Relaxed structures from a DFT study of interstitial O at the basal ⟨a⟩ edge dislocation in Co (P63/mmc)

They can include metastable forms and reference structures, such as a clean host or a free molecule. Learned potentials proposed many of the starting structures, and made any amorphous part.

The defect in the dipole's cell (Co744O, net moment 1235 μB), relaxed in RPBE with the first 500 atoms held:
745
Lattice="39.1538 0 0 0.0682 24.4975 2.1788 0 0 8.7151" pbc="T T T"
Co 9.427 5.296 0.511
Co 12.111 5.293 0.528
Co 4.012 5.225 0.642
Co 6.728 5.303 0.561
Co 14.832 5.261 0.603
Co 38.115 0.956 0.746
Co 1.569 1.085 0.725
Co 17.309 1.12 0.718
Co 4.181 1.202 0.7
Co 14.694 1.227 0.691
Co 6.795 1.272 0.68
Co 9.428 1.291 0.673
Co 12.07 1.279 0.676
Co 30.311 4.782 0.713
Co 32.853 4.818 0.712
Co 22.678 4.904 0.705
Co 35.397 4.888 0.71
Co 20.113 5.01 0.694
Co 37.952 4.985 0.704
Co 1.378 5.101 0.686
Co 17.511 5.135 0.667
Co 35.516 0.841 0.763
Co 5.88 9.446 0.857
Co 10.704 9.447 0.927
Co 8.297 9.457 0.914
Co 13.114 9.45 0.887
Co 8.098 3.301 1.234
Co 10.758 3.294 1.22
Co 2.815 3.167 1.345
Co 16.056 3.208 1.316
Co 5.452 3.277 1.287
Co 13.414 3.287 1.257
Co 34.178 2.823 1.438
Co 36.756 2.914 1.421
Co 0.197 3.033 1.391
Co 18.688 3.068 1.37
Co 26.546 6.84 1.409
Co 29.05 6.818 1.407
Co 31.555 6.834 1.409
Co 24.046 6.899 1.417
Co 34.058 6.886 1.416
Co 21.556 6.989 1.432
Co 36.555 6.968 1.428
Co 39.034 7.077 1.449
Co 31.516 10.929 1.363
Co 33.972 10.98 1.388
Co 36.426 11.074 1.426
Co 36.335 15.195 1.408
Co 19.091 7.109 1.463
Co 2.326 7.209 1.496
Co 16.668 7.256 1.538
Co 19.27 11.233 1.478
Co 38.873 11.199 1.466
Co 2.159 11.333 1.507
Co 16.831 11.371 1.524
Co 38.774 15.333 1.453
Co 2.073 15.455 1.482
Co 4.541 15.55 1.504
Co 16.923 15.485 1.489
Co 7.018 15.61 1.521
Co 9.498 15.634 1.53
Co 11.977 15.621 1.527
Co 14.454 15.571 1.511
Co 4.726 7.351 1.606
Co 4.603 11.448 1.552
Co 7.053 11.51 1.598
Co 9.497 11.519 1.625
Co 11.937 11.513 1.614
Co 14.385 11.471 1.573
Co 7.105 7.394 1.748
Co 14.284 7.38 1.679
Co 9.499 7.357 1.81
Co 11.901 7.366 1.789
Co 8.084 5.301 2.708
Co 10.768 5.293 2.689
Co 13.466 5.29 2.739
Co 2.685 5.163 2.847
Co 16.184 5.202 2.819
Co 5.364 5.279 2.782
Co 24.104 8.946 2.848
Co 26.58 8.887 2.831
Co 29.059 8.865 2.824
Co 31.539 8.88 2.83
Co 34.017 8.931 2.846
Co 33.962 13.03 2.791
Co 36.408 13.135 2.837
Co 36.248 17.255 2.838
Co 36.815 0.895 2.934
Co 0.264 1.021 2.915
Co 2.875 1.147 2.892
Co 5.487 1.244 2.867
Co 16.001 1.18 2.883
Co 8.109 1.286 2.854
Co 10.75 1.288 2.852
Co 13.384 1.26 2.861
Co 31.582 4.795 2.891
Co 34.124 4.849 2.89
Co 36.673 4.933 2.886
Co 0.084 5.042 2.875
Co 21.398 4.954 2.88
Co 18.818 5.07 2.862
Co 21.639 9.041 2.872
Co 36.488 9.019 2.867
Co 38.945 9.135 2.894
Co 19.189 9.169 2.905
Co 2.234 9.27 2.934
Co 38.848 13.268 2.879
Co 2.138 13.397 2.919
Co 16.854 13.429 2.932
Co 38.682 17.392 2.898
Co 2 17.507 2.923
Co 4.494 17.596 2.936
Co 14.507 17.618 2.94
Co 6.996 17.656 2.944
Co 9.501 17.681 2.947
Co 12.005 17.668 2.946
Co 1.774 21.559 2.94
Co 4.356 21.657 2.92
Co 6.929 21.723 2.91
Co 12.077 21.736 2.91
Co 14.652 21.68 2.919
Co 9.502 21.751 2.907
Co 16.754 9.315 2.956
Co 4.665 9.403 2.997
Co 14.325 9.43 3.032
Co 4.591 13.5 2.958
Co 14.402 13.522 2.971
Co 7.047 13.562 2.987
Co 9.499 13.581 2.998
Co 11.949 13.57 2.994
Co 38.328 21.434 2.974
Co 9.501 9.449 3.107
Co 7.091 9.462 3.068
Co 11.908 9.45 3.091
Co 6.774 3.299 3.437
Co 9.428 3.297 3.399
Co 12.088 3.293 3.412
Co 1.503 3.099 3.549
Co 17.375 3.14 3.523
Co 4.133 3.23 3.496
Co 14.736 3.26 3.465
Co 32.892 2.789 3.622
Co 35.466 2.864 3.609
Co 38.051 2.971 3.586
Co 27.798 6.824 3.586
Co 30.302 6.821 3.586
Co 22.799 6.94 3.602
Co 25.295 6.865 3.591
Co 32.807 6.855 3.591
Co 35.308 6.923 3.6
Co 20.319 7.046 3.622
Co 37.798 7.02 3.615
Co 1.109 7.141 3.646
Co 32.744 10.949 3.552
Co 35.2 11.022 3.585
Co 37.65 11.134 3.625
Co 20.49 11.164 3.634
Co 35.12 15.127 3.555
Co 37.553 15.265 3.612
Co 0.845 15.397 3.647
Co 3.142 19.59 3.646
Co 15.861 19.616 3.647
Co 5.689 19.667 3.643
Co 8.231 19.712 3.642
Co 10.772 19.718 3.642
Co 13.314 19.685 3.644
Co 36.955 23.383 3.635
Co 0.411 23.512 3.613
Co 3.012 23.633 3.595
Co 5.606 23.722 3.579
Co 13.402 23.739 3.573
Co 15.998 23.662 3.589
Co 8.2 23.768 3.565
Co 10.802 23.773 3.561
Co 17.873 7.18 3.671
Co 3.531 7.281 3.721
Co 0.939 11.266 3.665
Co 18.051 11.304 3.68
Co 3.38 11.396 3.708
Co 15.61 11.429 3.727
Co 3.305 15.506 3.672
Co 15.69 15.533 3.68
Co 5.779 15.585 3.692
Co 8.258 15.627 3.706
Co 10.738 15.632 3.709
Co 13.216 15.601 3.699
Co 37.147 19.369 3.677
Co 0.583 19.487 3.654
Co 15.473 7.331 3.782
Co 5.828 11.487 3.755
Co 8.277 11.519 3.794
Co 10.717 11.517 3.803
Co 13.16 11.499 3.775
Co 5.916 7.396 3.861
Co 13.095 7.382 3.925
Co 8.299 7.373 3.97
Co 10.701 7.354 3.988
Co 6.728 5.302 4.919
Co 9.427 5.296 4.868
Co 12.111 5.294 4.886
Co 14.694 1.227 5.049
Co 6.795 1.272 5.037
Co 9.428 1.291 5.031
Co 12.07 1.279 5.034
Co 1.378 5.101 5.043
Co 17.511 5.135 5.024
Co 4.011 5.226 4.999
Co 14.831 5.261 4.96
Co 25.342 8.911 5.017
Co 27.82 8.871 5.004
Co 30.299 8.868 5.004
Co 32.779 8.901 5.016
Co 22.87 8.989 5.038
Co 35.254 8.971 5.035
Co 35.186 13.076 4.993
Co 37.628 13.2 5.037
Co 35.516 0.841 5.121
Co 38.115 0.956 5.104
Co 1.569 1.085 5.083
Co 17.309 1.12 5.075
Co 4.181 1.202 5.058
Co 30.311 4.782 5.07
Co 32.853 4.818 5.07
Co 22.678 4.904 5.063
Co 35.397 4.888 5.068
Co 20.113 5.01 5.052
Co 37.952 4.985 5.061
Co 20.412 9.102 5.065
Co 37.719 9.074 5.058
Co 1.014 9.201 5.09
Co 17.97 9.241 5.106
Co 3.45 9.34 5.14
Co 0.915 13.334 5.078
Co 18.077 13.368 5.088
Co 3.363 13.453 5.117
Co 15.628 13.481 5.131
Co 37.459 17.326 5.054
Co 0.76 17.452 5.092
Co 3.245 17.555 5.109
Co 5.744 17.63 5.119
Co 13.257 17.647 5.123
Co 15.755 17.58 5.113
Co 8.248 17.673 5.125
Co 10.753 17.679 5.126
Co 0.477 21.499 5.134
Co 3.067 21.612 5.108
Co 15.941 21.639 5.106
Co 5.642 21.695 5.093
Co 8.215 21.742 5.087
Co 10.789 21.749 5.087
Co 13.364 21.713 5.092
Co 5.88 9.446 5.214
Co 15.539 9.382 5.171
Co 13.114 9.45 5.245
Co 5.819 13.536 5.153
Co 8.274 13.576 5.174
Co 10.724 13.579 5.176
Co 13.175 13.552 5.164
Co 37.018 21.367 5.176
Co 10.704 9.447 5.285
Co 8.297 9.457 5.272
Co 5.452 3.278 5.645
Co 8.099 3.301 5.591
Co 10.759 3.294 5.577
Co 13.414 3.287 5.615
Co 0.197 3.033 5.748
Co 18.688 3.068 5.727
Co 2.815 3.167 5.703
Co 16.056 3.208 5.674
Co 31.516 10.929 5.72
Co 33.972 10.98 5.746
Co 6.902 23.75 5.75
Co 9.5 23.775 5.739
Co 12.103 23.761 5.744
Co 34.178 2.823 5.795
Co 36.756 2.914 5.778
Co 26.546 6.84 5.767
Co 29.05 6.818 5.765
Co 31.555 6.834 5.767
Co 24.046 6.899 5.774
Co 34.058 6.886 5.774
Co 21.556 6.989 5.789
Co 36.555 6.968 5.786
Co 19.091 7.109 5.82
Co 39.034 7.077 5.806
Co 36.426 11.074 5.784
Co 19.27 11.233 5.835
Co 38.873 11.199 5.823
Co 36.335 15.195 5.766
Co 38.774 15.333 5.81
Co 2.073 15.455 5.839
Co 16.923 15.485 5.847
Co 38.447 19.429 5.842
Co 1.865 19.542 5.828
Co 4.416 19.633 5.823
Co 6.96 19.694 5.821
Co 9.501 19.72 5.82
Co 12.043 19.706 5.822
Co 14.587 19.655 5.824
Co 35.649 23.324 5.827
Co 38.261 23.447 5.803
Co 1.712 23.575 5.783
Co 4.309 23.683 5.766
Co 14.7 23.706 5.76
Co 2.326 7.209 5.854
Co 16.668 7.256 5.895
Co 2.159 11.333 5.865
Co 4.603 11.448 5.91
Co 16.831 11.371 5.882
Co 14.385 11.471 5.93
Co 4.541 15.55 5.861
Co 7.018 15.61 5.879
Co 9.498 15.634 5.888
Co 11.977 15.621 5.884
Co 14.454 15.571 5.869
Co 4.726 7.352 5.964
Co 14.284 7.38 6.036
Co 7.053 11.51 5.956
Co 9.497 11.519 5.982
Co 11.937 11.513 5.972
Co 7.105 7.393 6.106
Co 11.901 7.366 6.147
Co 9.498 7.357 6.167
Co 10.768 5.293 7.047
Co 5.364 5.28 7.14
Co 8.084 5.301 7.065
Co 13.467 5.29 7.097
Co 33.962 13.03 7.148
Co 2.875 1.147 7.249
Co 5.487 1.244 7.225
Co 16.001 1.18 7.24
Co 8.109 1.286 7.211
Co 10.75 1.288 7.21
Co 13.385 1.26 7.218
Co 31.582 4.795 7.249
Co 34.124 4.849 7.248
Co 36.673 4.933 7.244
Co 0.084 5.042 7.233
Co 21.398 4.954 7.237
Co 18.818 5.07 7.22
Co 2.685 5.163 7.205
Co 16.184 5.202 7.176
Co 24.104 8.946 7.205
Co 26.58 8.887 7.188
Co 29.059 8.865 7.181
Co 31.539 8.88 7.188
Co 34.017 8.931 7.204
Co 21.639 9.041 7.229
Co 36.488 9.019 7.225
Co 36.408 13.135 7.194
Co 38.848 13.268 7.237
Co 36.248 17.255 7.195
Co 36.815 0.895 7.292
Co 0.264 1.021 7.273
Co 38.945 9.135 7.252
Co 19.189 9.169 7.262
Co 2.234 9.27 7.291
Co 16.754 9.314 7.314
Co 2.138 13.397 7.276
Co 16.854 13.429 7.289
Co 4.591 13.5 7.315
Co 14.402 13.522 7.328
Co 7.047 13.562 7.345
Co 38.682 17.392 7.256
Co 2 17.507 7.28
Co 4.494 17.596 7.293
Co 14.507 17.618 7.297
Co 6.996 17.656 7.302
Co 9.501 17.681 7.305
Co 12.005 17.668 7.304
Co 38.328 21.434 7.332
Co 1.774 21.558 7.298
Co 4.356 21.658 7.278
Co 6.929 21.723 7.268
Co 12.077 21.736 7.267
Co 14.652 21.68 7.276
Co 9.502 21.751 7.265
Co 4.665 9.403 7.354
Co 14.325 9.43 7.389
Co 7.091 9.461 7.426
Co 11.908 9.45 7.449
Co 9.499 13.581 7.356
Co 11.949 13.57 7.351
Co 9.501 9.449 7.464
Co 6.773 3.299 7.794
Co 9.428 3.296 7.756
Co 12.088 3.293 7.769
Co 14.736 3.26 7.823
Co 38.051 2.971 7.944
Co 1.503 3.099 7.906
Co 17.375 3.14 7.881
Co 4.133 3.23 7.853
Co 27.798 6.824 7.944
Co 30.302 6.821 7.944
Co 25.295 6.865 7.948
Co 32.807 6.855 7.948
Co 32.744 10.949 7.909
Co 35.2 11.022 7.943
Co 35.12 15.127 7.912
Co 5.605 23.722 7.937
Co 13.402 23.739 7.93
Co 15.998 23.662 7.947
Co 8.2 23.768 7.922
Co 10.802 23.773 7.919
Co 32.892 2.789 7.979
Co 35.466 2.864 7.967
Co 22.799 6.94 7.959
Co 35.308 6.923 7.958
Co 20.319 7.046 7.98
Co 37.798 7.02 7.973
Co 1.109 7.141 8.003
Co 17.873 7.18 8.028
Co 37.65 11.134 7.982
Co 20.49 11.164 7.992
Co 0.939 11.266 8.022
Co 18.051 11.304 8.037
Co 37.553 15.265 7.969
Co 0.845 15.397 8.005
Co 3.305 15.506 8.03
Co 15.69 15.532 8.037
Co 5.779 15.585 8.049
Co 37.147 19.368 8.035
Co 0.583 19.487 8.012
Co 3.142 19.59 8.003
Co 15.861 19.616 8.005
Co 5.689 19.667 8
Co 8.231 19.712 7.999
Co 10.772 19.718 8
Co 13.314 19.685 8.001
Co 36.955 23.383 7.993
Co 0.411 23.512 7.971
Co 3.012 23.633 7.953
Co 3.531 7.281 8.078
Co 15.473 7.33 8.139
Co 3.38 11.396 8.066
Co 15.61 11.429 8.085
Co 5.828 11.487 8.112
Co 13.16 11.5 8.132
Co 8.258 15.627 8.063
Co 10.738 15.632 8.067
Co 13.216 15.601 8.056
Co 5.916 7.397 8.218
Co 8.276 11.519 8.152
Co 10.717 11.517 8.16
Co 8.298 7.372 8.327
Co 10.701 7.354 8.346
Co 13.095 7.382 8.282
Co 35.186 13.076 9.35
Co 25.342 8.911 9.374
Co 27.82 8.871 9.362
Co 30.299 8.868 9.361
Co 32.779 8.901 9.373
Co 22.87 8.989 9.395
Co 35.254 8.971 9.392
Co 20.412 9.102 9.423
Co 37.719 9.074 9.416
Co 1.014 9.201 9.448
Co 37.628 13.2 9.395
Co 0.915 13.334 9.435
Co 18.077 13.368 9.446
Co 37.459 17.326 9.411
Co 0.76 17.452 9.449
Co 5.642 21.695 9.45
Co 8.215 21.742 9.444
Co 10.789 21.749 9.444
Co 13.364 21.713 9.449
Co 17.97 9.241 9.464
Co 3.45 9.34 9.498
Co 15.539 9.382 9.529
Co 3.363 13.453 9.475
Co 5.819 13.536 9.511
Co 15.628 13.481 9.489
Co 8.274 13.576 9.531
Co 10.724 13.579 9.534
Co 13.175 13.551 9.521
Co 3.245 17.555 9.466
Co 5.744 17.63 9.477
Co 13.257 17.647 9.48
Co 15.755 17.58 9.471
Co 8.248 17.673 9.482
Co 10.753 17.679 9.484
Co 37.018 21.367 9.533
Co 0.477 21.499 9.492
Co 3.066 21.612 9.465
Co 15.941 21.639 9.463
Co 1.712 23.575 10.14
Co 4.309 23.683 10.124
Co 6.902 23.75 10.108
Co 14.7 23.706 10.117
Co 9.5 23.776 10.097
Co 12.103 23.761 10.102
Co 38.447 19.429 10.2
Co 1.865 19.542 10.185
Co 4.416 19.632 10.18
Co 6.96 19.694 10.178
Co 9.501 19.72 10.178
Co 12.043 19.706 10.179
Co 14.587 19.655 10.181
Co 35.649 23.324 10.184
Co 38.261 23.447 10.16
Co 19.918 0.995 0.737
Co 25.227 4.827 0.707
Co 27.769 4.784 0.71
Co 27.724 0.726 0.788
Co 30.332 0.734 0.79
Co 25.122 0.771 0.773
Co 32.927 0.765 0.777
Co 22.522 0.875 0.756
Co 33.907 15.072 1.343
Co 29.03 2.747 1.444
Co 23.881 2.838 1.427
Co 26.456 2.768 1.439
Co 31.607 2.768 1.445
Co 21.293 2.944 1.406
Co 26.614 10.93 1.366
Co 29.067 10.911 1.358
Co 24.159 10.992 1.395
Co 21.711 11.101 1.435
Co 24.248 15.094 1.354
Co 21.821 15.231 1.418
Co 19.38 15.364 1.46
O 26.35 20.079 2.311
Co 26.707 17.016 2.611
Co 29.097 17.123 2.563
Co 31.486 17.103 2.596
Co 29.074 12.965 2.733
Co 24.323 17.132 2.749
Co 33.858 17.121 2.721
Co 24.176 13.038 2.798
Co 26.63 12.972 2.757
Co 31.515 12.977 2.75
Co 21.736 13.166 2.844
Co 23.822 0.819 2.943
Co 34.222 0.798 2.949
Co 21.22 0.931 2.925
Co 18.612 1.06 2.906
Co 26.499 4.802 2.887
Co 29.04 4.779 2.89
Co 23.953 4.863 2.885
Co 19.299 13.302 2.888
Co 21.919 17.29 2.851
Co 19.475 17.422 2.9
Co 16.999 17.532 2.925
Co 17.223 21.591 2.931
Co 26.423 0.743 2.959
Co 29.03 0.727 2.971
Co 31.63 0.742 2.964
Co 22.408 21.339 2.991
Co 35.709 21.303 3.019
Co 19.804 21.473 2.952
Co 30.45 21.199 3.114
Co 33.082 21.21 3.071
Co 24.956 21.252 3.107
Co 27.87 21.238 3.161
Co 30.284 15.028 3.445
Co 27.841 10.915 3.539
Co 30.292 10.915 3.538
Co 25.459 15.02 3.498
Co 27.882 15.019 3.45
Co 32.695 15.037 3.489
Co 25.169 2.801 3.612
Co 27.743 2.754 3.62
Co 30.319 2.753 3.624
Co 22.589 2.888 3.596
Co 19.993 3.005 3.568
Co 22.933 11.041 3.595
Co 25.386 10.955 3.558
Co 23.034 15.154 3.571
Co 20.601 15.299 3.619
Co 23.801 23.297 3.65
Co 21.193 23.423 3.623
Co 18.591 23.55 3.605
Co 18.154 15.427 3.654
Co 23.537 19.244 3.711
Co 34.51 19.246 3.73
Co 20.964 19.401 3.661
Co 18.401 19.517 3.65
Co 26.444 23.215 3.667
Co 29.111 23.212 3.68
Co 31.739 23.225 3.676
Co 34.349 23.278 3.661
Co 31.812 19.189 3.811
Co 29.175 19.176 3.879
Co 26.473 19.085 3.969
Co 30.297 17.112 4.748
Co 25.498 17.049 4.849
Co 27.898 17.111 4.752
Co 32.675 17.092 4.83
Co 27.853 12.962 4.921
Co 30.292 12.971 4.917
Co 32.739 12.995 4.948
Co 25.402 12.997 4.958
Co 22.955 13.096 5.001
Co 20.518 13.232 5.045
Co 23.121 17.205 4.994
Co 35.05 17.182 4.966
Co 27.727 0.729 5.142
Co 30.33 0.727 5.148
Co 25.121 0.778 5.125
Co 32.926 0.764 5.135
Co 22.521 0.871 5.112
Co 19.917 0.994 5.094
Co 25.227 4.828 5.065
Co 27.77 4.785 5.067
Co 20.7 17.359 5.059
Co 18.24 17.48 5.093
Co 21.105 21.407 5.148
Co 18.512 21.534 5.119
Co 34.395 21.244 5.224
Co 23.723 21.263 5.215
Co 26.42 21.21 5.314
Co 29.122 21.2 5.307
Co 31.764 21.197 5.275
Co 26.673 15.015 5.644
Co 29.081 15.033 5.62
Co 31.489 15.025 5.642
Co 26.614 10.93 5.725
Co 29.067 10.911 5.717
Co 24.243 15.078 5.72
Co 33.908 15.071 5.701
Co 29.03 2.747 5.802
Co 23.881 2.839 5.785
Co 26.456 2.77 5.797
Co 31.605 2.767 5.802
Co 21.293 2.943 5.763
Co 24.159 10.992 5.754
Co 21.71 11.1 5.794
Co 21.816 15.224 5.777
Co 19.378 15.365 5.817
Co 22.262 19.334 5.849
Co 19.681 19.46 5.831
Co 17.128 19.568 5.827
Co 27.773 23.209 5.843
Co 33.044 23.242 5.849
Co 25.123 23.251 5.827
Co 22.501 23.359 5.811
Co 19.892 23.486 5.792
Co 17.293 23.612 5.775
Co 24.969 19.214 5.909
Co 35.84 19.306 5.877
Co 30.424 23.214 5.857
Co 27.786 19.193 6.029
Co 30.471 19.191 6.02
Co 33.155 19.202 5.951
Co 26.708 17.085 6.948
Co 29.097 17.139 6.912
Co 31.487 17.101 6.955
Co 26.629 12.977 7.116
Co 29.074 12.968 7.093
Co 31.514 12.978 7.109
Co 24.325 17.149 7.101
Co 33.86 17.119 7.079
Co 26.499 4.8 7.245
Co 29.04 4.778 7.248
Co 23.954 4.862 7.243
Co 24.178 13.042 7.16
Co 21.738 13.164 7.203
Co 19.299 13.302 7.246
Co 21.92 17.289 7.211
Co 26.423 0.74 7.312
Co 29.029 0.722 7.326
Co 31.631 0.743 7.32
Co 23.821 0.816 7.297
Co 34.222 0.799 7.306
Co 21.218 0.933 7.281
Co 18.611 1.061 7.264
Co 19.476 17.423 7.259
Co 17 17.532 7.283
Co 22.404 21.342 7.348
Co 19.805 21.474 7.309
Co 17.223 21.591 7.288
Co 25.057 21.217 7.401
Co 33.08 21.208 7.431
Co 35.709 21.302 7.376
Co 27.774 21.197 7.458
Co 30.445 21.197 7.473
Co 27.879 15.027 7.8
Co 30.283 15.037 7.802
Co 32.696 15.037 7.847
Co 19.993 3.005 7.926
Co 27.841 10.915 7.896
Co 30.292 10.915 7.896
Co 25.387 10.956 7.915
Co 25.461 15.042 7.852
Co 23.035 15.161 7.928
Co 25.169 2.796 7.971
Co 27.743 2.75 7.979
Co 30.319 2.753 7.981
Co 22.589 2.887 7.954
Co 22.933 11.042 7.952
Co 20.601 15.297 7.978
Co 18.154 15.427 8.012
Co 23.583 19.28 8.031
Co 20.968 19.4 8.017
Co 18.403 19.517 8.006
Co 26.442 23.231 8
Co 29.096 23.207 8.025
Co 31.736 23.221 8.033
Co 23.81 23.303 7.991
Co 34.347 23.278 8.017
Co 21.195 23.422 7.98
Co 18.592 23.551 7.962
Co 26.336 19.165 8.085
Co 34.509 19.246 8.086
Co 29.11 19.206 8.194
Co 31.798 19.189 8.169
Co 27.888 17.11 9.095
Co 30.288 17.13 9.102
Co 25.523 17.085 9.205
Co 32.67 17.095 9.188
Co 25.401 13 9.314
Co 27.855 12.964 9.276
Co 30.293 12.973 9.274
Co 32.739 12.996 9.306
Co 23.128 17.225 9.342
Co 35.049 17.182 9.324
Co 22.956 13.102 9.359
Co 20.518 13.233 9.403
Co 20.703 17.359 9.418
Co 18.24 17.48 9.451
Co 23.69 21.307 9.528
Co 26.413 21.264 9.474
Co 21.098 21.412 9.504
Co 18.511 21.535 9.475
Co 29.146 21.223 9.636
Co 31.766 21.199 9.632
Co 34.397 21.246 9.58
Co 26.673 15.007 9.995
Co 29.08 15.037 9.974
Co 31.486 15.032 9.998
Co 17.292 23.612 10.133
Co 24.77 19.185 10.189
Co 22.249 19.342 10.204
Co 35.839 19.306 10.234
Co 19.676 19.461 10.189
Co 17.128 19.568 10.184
Co 27.778 23.209 10.205
Co 30.425 23.217 10.216
Co 33.045 23.244 10.207
Co 25.11 23.252 10.186
Co 22.494 23.366 10.171
Co 19.89 23.489 10.15
Co 27.941 19.139 10.349
Co 33.164 19.205 10.303
Co 30.471 19.197 10.374
